Relaxed point defects in La2MgO2Se2 (P-4m2)

Each is one defect in a periodic cell, named by the atoms that it adds and removes. Nearby atoms may have rearranged, and its site needn't be the most stable one. Unless it was free, the lattice is the bulk crystal's, which may come from another functional.

As in place of one Se atom (AsLa32Mg16O32Se31, charge -1), relaxed in r2SCAN:
112
Lattice="8.1002 8.1002 -9.3285 8.1002 -8.1002 -9.3285 -8.1002 8.1002 -9.3285" pbc="T T T"
La 8.101 6.076 -24.558
O 8.101 8.093 -23.364
O 6.066 10.125 -23.363
O 4.051 4.051 -23.313
O 6.081 6.073 -23.319
O 10.12 6.072 -23.318
La 6.082 4.058 -22.083
La 10.118 4.057 -22.083
La 6.105 8.131 -22.071
Se 4.056 2.025 -20.279
Se 8.102 2.024 -20.286
Se 12.15 2.024 -20.281
Se 8.099 6.035 -20.283
Se 4.055 6.075 -20.285
Se 4.004 10.125 -20.287
Mg 8.102 4.048 -18.659
Mg 0.002 4.055 -18.657
Mg 4.059 4.056 -18.657
Mg 0.002 8.106 -18.656
Mg 4.068 8.107 -18.656
Mg 0.002 12.144 -18.655
Se 2.032 -0.004 -17.043
Se 6.078 -0.001 -17.022
Se 10.127 -0.001 -17.023
Se 14.173 -0.005 -17.043
Se 10.127 4.05 -17.022
Se 2.032 4.054 -17.042
Se 6.078 4.05 -17.022
Se 2.029 8.108 -17.03
Se 6.07 8.09 -17.006
Se 2.028 12.143 -17.029
La 4.041 -2.02 -15.214
La 8.1 -2.027 -15.232
La 12.16 -2.019 -15.214
La 0.001 2.025 -15.236
La 4.051 2.025 -15.227
La 8.1 2.025 -15.223
La 12.149 2.025 -15.227
La 0 6.075 -15.229
La 4.041 6.07 -15.212
La 8.101 6.078 -15.23
La 0 10.126 -15.223
La 4.047 10.125 -15.219
O 4.05 -4.05 -13.984
O 6.076 -2.026 -13.989
O 10.124 -2.026 -13.99
O 4.055 0.004 -13.989
O 8.1 -0.001 -13.993
O 12.147 0.004 -13.988
O 2.035 2.025 -14.034
O 6.08 2.025 -13.991
O 10.12 2.025 -13.99
O 4.055 4.046 -13.988
O 12.147 4.046 -13.987
O 0.001 4.058 -14.035
O 8.101 4.051 -13.992
O -2.019 6.078 -13.989
O 2.019 6.078 -13.989
O 6.076 6.076 -13.988
O -4.049 8.1 -13.983
O 0 8.103 -13.997
O 4.049 8.1 -13.983
O -2.021 10.125 -13.987
O 2.021 10.125 -13.988
O 0 12.148 -13.997
La 6.076 -4.05 -12.764
La 10.125 -4.05 -12.763
La 6.07 0 -12.757
La 10.129 0.001 -12.757
La 6.071 4.049 -12.756
La 10.129 4.049 -12.756
La -2.018 8.092 -12.754
La 2.017 8.093 -12.754
La 6.076 8.1 -12.763
La 1.996 0.03 -12.743
La -1.995 4.02 -12.742
La 1.995 4.019 -12.741
As 0.001 2.024 -11.069
Se 8.101 -6.075 -10.954
Se 4.045 -2.026 -10.957
Se 8.103 -2.022 -10.956
Se 4.097 2.024 -10.959
Se 8.103 2.025 -10.962
Se -4.046 6.074 -10.957
Se -0.001 6.115 -10.955
Se 4.045 6.075 -10.957
Se 8.101 6.071 -10.956
Mg 0.001 0.089 -9.391
Mg 0.001 3.961 -9.391
Mg 4.045 -4.045 -9.329
Mg 4.035 0.006 -9.326
Mg -4.033 4.043 -9.327
Mg 4.035 4.043 -9.327
Mg -4.041 8.093 -9.329
Mg 0.001 8.101 -9.33
Mg 4.045 8.094 -9.329
Mg 8.102 8.095 -9.329
Se 6.073 -4.044 -7.714
Se 2.033 -0.013 -7.678
Se 6.077 0.01 -7.701
Se 6.077 4.041 -7.702
Se -2.031 4.061 -7.678
Se 2.033 4.063 -7.678
La 4.06 -2.031 -5.883
La 0.001 2.026 -5.911
La 4.055 2.025 -5.891
O 2.024 -2.024 -4.659
O 0.001 0.003 -4.667
O -2.024 2.025 -4.665
O 2.024 2.025 -4.665
O 0.001 4.049 -4.668
La 2.024 0 -3.434

As in place of one Se atom (AsLa32Mg16O32Se31, charge +1), relaxed in r2SCAN:
112
Lattice="8.1002 8.1002 -9.3285 8.1002 -8.1002 -9.3285 -8.1002 8.1002 -9.3285" pbc="T T T"
La 8.125 6.054 -24.58
O 6.094 6.045 -23.359
O 4.056 8.09 -23.302
La 6.097 4.036 -22.097
La 10.134 4.036 -22.066
La 6.109 8.05 -22.142
Se 4.079 2.026 -20.283
Se 8.118 2.025 -20.28
Se 12.152 2.025 -20.257
Se 8.109 6.038 -20.278
Se 4.085 6.072 -20.279
Se 4.909 10.125 -19.933
Mg 0.017 0.008 -18.631
Mg 4.077 0.022 -18.631
Mg 8.111 0.027 -18.627
Mg 12.153 0.006 -18.628
Mg 0.017 4.043 -18.631
Mg 4.077 4.029 -18.631
Mg 8.111 4.023 -18.627
Mg 12.153 4.044 -18.628
Mg 8.017 7.966 -18.558
Mg 0.037 8.082 -18.64
Mg 0.038 12.169 -18.639
Mg 4.187 7.935 -18.535
Se 2.051 0 -17.002
Se 6.09 0.015 -16.983
Se 10.129 0.011 -16.985
Se 14.187 -0.003 -17.008
Se 6.09 4.035 -16.983
Se 10.129 4.04 -16.986
Se 2.051 4.052 -17.002
Se 2.088 8.109 -17.043
Se 2.089 12.142 -17.042
Se 6.091 8.013 -16.844
La 4.075 -2.025 -15.181
La 8.103 -2.025 -15.184
La 12.156 -2.038 -15.236
La 0.014 2.026 -15.224
La 4.058 2.025 -15.174
La 8.116 2.024 -15.167
La 12.16 2.026 -15.213
La 0.024 6.094 -15.249
La 4.076 6.075 -15.181
La 8.103 6.075 -15.184
La 0.022 10.124 -15.232
La 4.071 10.125 -15.186
O 8.116 -4.051 -13.952
O 2.034 -2.035 -13.983
O 10.142 -2.032 -13.973
O 0.026 -0.019 -14.008
O -2.016 2.026 -14.006
O -4.046 4.061 -13.973
O 0.025 4.068 -14.005
O -2.007 6.106 -14.029
O 2.034 6.084 -13.983
O -4.04 8.107 -13.99
O 0.021 8.107 -14.003
O -2.009 10.125 -14.006
O 2.039 10.125 -13.984
O -4.039 12.145 -13.991
O 0.021 12.142 -14.004
O 4.063 -4.05 -13.95
O 6.089 -2.008 -13.927
O 4.056 0.002 -13.944
O 8.117 0.001 -13.942
O 2.012 2.025 -13.926
O 6.085 2.025 -13.928
O 10.162 2.025 -13.906
O 4.057 4.048 -13.943
O 8.118 4.049 -13.943
O 6.089 6.059 -13.927
O 4.063 8.099 -13.95
La 2.03 -0.043 -12.762
La 10.133 -0.049 -12.757
La -1.992 4.101 -12.813
La 2.031 4.093 -12.762
La 10.132 4.099 -12.756
La -2.004 8.114 -12.767
La 6.089 -4.057 -12.717
La 10.143 -4.065 -12.738
La 6.084 -0.008 -12.708
La 6.086 4.058 -12.708
La 2.035 8.112 -12.737
La 6.089 8.107 -12.716
Se -4.015 6.079 -10.95
Se 8.122 -6.075 -10.933
Se 4.055 -2.03 -10.934
Se 8.127 -2.032 -10.935
Se 3.894 2.025 -10.905
Se 8.24 2.025 -10.915
Se 0.008 6.112 -10.949
Se 4.055 6.08 -10.934
Se 8.127 6.082 -10.935
As -0.654 2.025 -10.665
Mg 4.024 -0.023 -9.302
Mg 4.024 4.073 -9.301
Mg -3.913 4.215 -9.207
Mg -0.084 4.185 -9.229
Se 6.086 -4.045 -7.679
Se 2.002 -0.012 -7.68
Se 6.088 0.011 -7.714
Se 6.088 4.04 -7.715
Se 2.002 4.063 -7.679
Se -2.01 4.138 -7.516
La 4.053 -2.01 -5.905
La 0.01 2.026 -5.87
La 4.058 2.025 -5.899
O 2.039 2.026 -4.652
O 2.04 -2.017 -4.643
O 0.016 0.001 -4.624
O -2.008 2.025 -4.624
La 2.042 0.016 -3.409

As in place of one Se atom (AsLa32Mg16O32Se31, atomic moments summing to 0.5 μB), relaxed in r2SCAN:
112
Lattice="8.1002 8.1002 -9.3285 8.1002 -8.1002 -9.3285 -8.1002 8.1002 -9.3285" pbc="T T T"
La 8.098 6.062 -24.575
O 8.098 8.086 -23.353
O 4.048 4.048 -23.314
O 12.15 4.049 -23.311
O 6.077 6.063 -23.333
O 10.119 6.067 -23.33
O 4.048 8.097 -23.315
La 6.079 4.046 -22.089
La 10.118 4.047 -22.087
La 6.09 8.086 -22.106
Se 4.057 2.024 -20.281
Se 8.093 2.025 -20.296
Se 12.137 2.025 -20.281
Se 8.097 6.031 -20.286
Se 4.066 6.072 -20.284
Se 4.162 10.125 -20.258
Mg 4.06 0.003 -18.65
Mg 12.14 0 -18.652
Mg 4.06 4.047 -18.651
Mg 12.14 4.05 -18.652
Mg 0.002 8.095 -18.651
Mg 0.002 12.156 -18.65
Mg 0.001 0.001 -18.649
Mg 8.098 0.023 -18.649
Mg 0.001 4.049 -18.649
Mg 8.099 4.027 -18.649
Mg 8.095 8.047 -18.628
Mg 4.078 8.079 -18.643
Se 2.033 -0.002 -17.025
Se 6.078 0.011 -17.007
Se 10.121 0.009 -17.01
Se 14.169 -0.005 -17.03
Se 6.078 4.041 -17.008
Se 10.121 4.042 -17.01
Se 2.034 4.053 -17.026
Se 2.035 8.103 -17.036
Se 6.068 8.077 -16.988
Se 2.035 12.149 -17.035
La 4.051 -2.029 -15.219
La 8.099 -2.025 -15.213
La 12.146 -2.03 -15.222
La -0.002 2.025 -15.239
La 4.05 2.025 -15.213
La 8.1 2.025 -15.201
La 12.149 2.025 -15.22
La -0.001 6.088 -15.248
La 4.053 6.079 -15.218
La 8.099 6.076 -15.213
La 0 10.125 -15.235
La 4.048 10.125 -15.218
O 8.1 -4.051 -13.982
O 6.074 -2.021 -13.975
O 10.124 -2.023 -13.977
O 4.047 -0.002 -13.982
O 8.099 0 -13.97
O -2.024 2.025 -14.006
O 2.017 2.026 -13.997
O 6.07 2.025 -13.963
O 10.129 2.025 -13.965
O -4.051 4.053 -13.987
O -0.002 4.065 -14.025
O 4.047 4.052 -13.981
O 8.1 4.05 -13.97
O -2.021 6.086 -14.005
O 2.019 6.084 -14.001
O 6.075 6.072 -13.974
O 10.125 6.073 -13.978
O -4.052 8.102 -13.985
O 0 8.105 -14.005
O 4.05 8.101 -13.981
O -2.024 10.125 -13.997
O 2.02 10.125 -13.994
O -0.001 12.145 -14.004
La 6.073 -4.054 -12.751
La 10.125 -4.055 -12.752
La 2.004 -0.013 -12.777
La -2.01 4.063 -12.778
La 2.004 4.064 -12.777
La -2.021 8.104 -12.761
La 2.018 8.104 -12.759
La 6.074 8.105 -12.751
La 6.067 -0.007 -12.745
La 10.13 -0.007 -12.747
La 6.068 4.057 -12.745
La 10.132 4.058 -12.748
Se 4.035 -2.025 -10.957
Se -4.034 6.078 -10.956
Se -0.003 6.119 -10.958
Se 4.036 6.075 -10.957
Se 8.1 -6.075 -10.947
Se 8.101 -2.026 -10.949
As -0.015 2.025 -10.893
Se 3.936 2.025 -10.932
Se 8.099 2.025 -10.943
Se 8.101 6.075 -10.949
Mg 4.021 -0.018 -9.315
Mg -4.022 4.071 -9.315
Mg -0.005 4.103 -9.299
Mg 4.02 4.068 -9.315
Se 6.069 -4.045 -7.702
Se 2.026 -0.025 -7.664
Se 6.065 0.005 -7.711
Se 6.065 4.045 -7.711
Se -2.033 4.074 -7.659
Se 2.026 4.076 -7.664
La 4.048 -2.02 -5.894
La -0.001 2.025 -5.898
La 4.049 2.025 -5.893
O 0 0.001 -4.654
O -2.025 2.025 -4.659
O 2.023 2.025 -4.661
La 2.025 0.005 -3.424
